Relaxed point defects in Sr2TeF2 (I4/mmm)

Each is one defect in a periodic cell, named by the atoms that it adds and removes. Nearby atoms may have rearranged, and its site needn't be the most stable one. Unless it was free, the lattice is the bulk crystal's, which may come from another functional.

One F vacancy (F23Sr24Te12, charge +1), loosely relaxed in r2SCAN+rVV10:
59
Lattice="8.2842 -8.2842 0 10.3553 2.0711 -6.5398 10.3553 2.0711 6.5398" pbc="T T T"
Te 18.636 -6.173 -6.472
Sr 16.43 -4.141 -4.74
Sr 12.418 0.008 -4.613
F 16.653 -6.127 -3.268
F 14.47 -4.141 -3.296
F 16.646 -2.152 -3.269
F 20.625 -2.157 -3.272
F 8.286 -2.075 -3.255
F 12.422 -2.075 -3.271
F 6.228 0.016 -3.274
F 14.499 -0.001 -3.273
F 12.344 2.153 -3.269
F 10.358 -0.028 -3.248
F 18.641 0.025 -3.249
Sr 10.361 -6.225 -1.931
Sr 14.504 -6.202 -1.931
Sr 6.216 -2.066 -1.912
Sr 10.36 -2.104 -1.899
Sr 14.506 -2.079 -1.927
Sr 22.775 -2.084 -1.932
Sr 14.489 2.079 -1.927
Sr 18.637 2.105 -1.902
Sr 18.641 -1.934 -1.803
Sr 10.358 1.93 -1.8
Te 16.621 -4.149 -0.066
Te 20.658 -4.148 -0.066
Te 24.844 -4.152 -0.005
Te 12.434 -4.14 -0.01
Te 4.149 -0.017 -0.015
Te 8.29 -0.014 0.005
Te 12.448 -0.008 0.014
Te 16.546 0.026 0.012
Te 20.721 0.021 0.006
Te 8.293 -4.182 0.07
Sr 10.495 -6.216 1.8
Sr 14.533 -6.219 1.897
Sr 6.222 -2.08 1.925
Sr 10.344 -2.079 1.927
Sr 14.495 -2.073 1.908
Sr 18.632 -2.069 1.929
Sr 22.747 -2.068 1.895
Sr 10.366 2.065 1.926
Sr 14.5 2.071 1.909
Sr 18.65 2.078 1.93
F 12.457 -6.216 3.244
F 16.585 -6.201 3.267
F 14.503 -4.145 3.254
F 18.639 -4.144 3.269
F 22.776 -4.139 3.253
F 12.413 -2.087 3.268
F 16.568 -2.069 3.267
F 20.7 -2.085 3.27
F 6.217 0.004 3.271
F 10.354 0.005 3.284
F 14.496 -0.001 3.269
F 12.43 2.068 3.267
Sr 16.566 -4.133 4.608
Sr 12.426 -0.002 4.628
Te 14.479 -2.047 6.523

One F vacancy (F23Sr24Te12, charge -1), relaxed in r2SCAN+rVV10:
59
Lattice="8.2842 -8.2842 0 10.3553 2.0711 -6.5398 10.3553 2.0711 6.5398" pbc="T T T"
Sr 16.613 -4.142 -4.585
Sr 12.435 0 -4.644
F 16.521 -6.266 -3.27
F 12.434 -6.213 -3.253
F 10.368 -4.133 -3.272
F 12.435 -2.064 -3.273
F 16.518 -2.022 -3.269
F 10.36 -0.002 -3.305
F 14.499 0 -3.27
F 12.473 2.024 -3.269
F 16.561 2.066 -3.269
F 14.5 -4.143 -3.241
F 22.785 -4.141 -3.241
Sr 18.639 -6.173 -1.954
Sr 18.641 -2.12 -1.957
Sr 10.355 -6.207 -1.903
Sr 14.502 -6.216 -1.899
Sr 6.219 -2.073 -1.915
Sr 10.357 -2.052 -1.927
Sr 14.498 -2.068 -1.901
Sr 22.777 -2.065 -1.898
Sr 14.498 2.069 -1.898
Sr 18.642 2.051 -1.924
Te 8.285 -4.122 -0.047
Te 12.42 -4.14 -0.002
Te 16.545 -4.143 0.049
Te 24.856 -4.141 -0.002
Te 4.141 -0.001 -0.012
Te 8.277 0.003 -0.002
Te 12.433 0 0.003
Te 16.566 0.002 0.006
Te 20.715 -0.001 -0.003
Te 20.733 -4.143 0.054
Sr 14.479 -6.21 1.92
Sr 18.634 -6.211 1.903
Sr 6.208 -2.07 1.9
Sr 10.358 -2.076 1.892
Sr 14.499 -2.076 1.912
Sr 18.646 -2.075 1.903
Sr 22.804 -2.075 1.916
Sr 14.497 2.072 1.916
Sr 18.636 2.073 1.893
Sr 10.312 -6.215 1.957
F 8.285 -2.072 3.237
F 16.562 -6.221 3.267
F 10.402 -4.089 3.27
F 14.488 -4.14 3.289
F 18.638 -4.142 3.274
F 12.436 -2.065 3.266
F 16.569 -2.072 3.267
F 10.355 -0.009 3.252
F 14.497 -0.001 3.271
F 18.639 0.009 3.251
F 12.428 2.071 3.27
F 16.565 2.064 3.267
Sr 16.569 -4.145 4.64
Sr 12.423 0.001 4.623
Te 14.496 -2.071 6.53
Te 10.355 2.052 6.489
